Relaxed surfaces of Cu2SiTe2Se (Imm2)

Miller indices refer to the conventional cell with roughly a = 4.2 Å, b = 12.3 Å, c = 5.6 Å. A slab's termination, or an adsorbate's site, needn't be the most stable one. Unless it was free, the lattice is the bulk crystal's, which may come from another functional.

A (010) slab (4 Cu, 2 Se, 2 Si and 4 Te atoms), relaxed in r2SCAN:
12
Lattice="4.1549 0 0 0 5.6828 0 0 0 24.5137" pbc="T T F"
Te 0 4.315 7.054
Cu 2.077 3.187 7.913
Si 0 5.622 9.15
Se 2.077 1.266 9.236
Cu 2.077 2.783 11.111
Te 0 4.222 11.255
Te 2.077 1.381 13.259
Cu 0 5.625 13.403
Se 0 4.108 15.278
Si 2.077 2.781 15.364
Cu 0 0.346 16.601
Te 2.077 1.473 17.46

A (010) slab with O added as an adsorbate (8 Cu, 1 O, 4 Se, 4 Si and 8 Te atoms), relaxed in r2SCAN with the first 12 atoms held:
25
Lattice="4.1549 5.6828 0 -4.1549 5.6828 0 0 0 24.5137" pbc="T T F"
Te 0 4.315 5.804
Te 0 9.997 5.804
Cu -2.077 3.187 6.663
Cu 2.077 3.187 6.663
Si 0 5.622 7.9
Si 0 11.305 7.9
Se -2.077 6.949 7.986
Se 2.077 6.949 7.986
Cu -2.077 8.466 9.861
Cu 2.077 8.466 9.861
Te 0 4.222 10.005
Te 0 9.905 10.005
Te -2.132 7.067 11.99
Te 2.049 7.157 12.03
Cu -0.017 5.729 12.068
Cu -0.115 11.182 12.233
Se -0.01 4.522 14.133
O 0.179 1.767 14.228
Si -1.287 2.512 14.236
Se -0.433 9.777 14.159
Si 1.664 2.666 14.257
Cu -0.022 0.12 15.729
Cu -0.076 6.255 15.694
Te 2.049 7.324 16.449
Te -2.172 7.261 16.58

A (010) slab (8 Cu, 4 Se, 4 Si and 8 Te atoms), relaxed in r2SCAN with the first 12 atoms held:
24
Lattice="4.1549 5.6828 0 -4.1549 5.6828 0 0 0 24.5137" pbc="T T F"
Te 0 4.315 5.804
Te 0 9.997 5.804
Cu -2.077 3.187 6.663
Cu 2.077 3.187 6.663
Si 0 5.622 7.9
Si 0 11.305 7.9
Se -2.077 6.949 7.986
Se 2.077 6.949 7.986
Cu -2.077 8.466 9.861
Cu 2.077 8.466 9.861
Te 0 4.222 10.005
Te 0 9.905 10.005
Te -2.084 7.06 12.008
Te 2.069 7.063 12.011
Cu -0.008 5.621 12.156
Cu -0.009 11.307 12.153
Se -0.008 4.104 14.03
Se -0.013 9.79 14.03
Si -2.081 8.458 14.112
Si 2.073 8.462 14.115
Cu -0.004 0.338 15.362
Cu 0.001 6.02 15.361
Te -2.081 7.152 16.21
Te 2.073 7.158 16.215
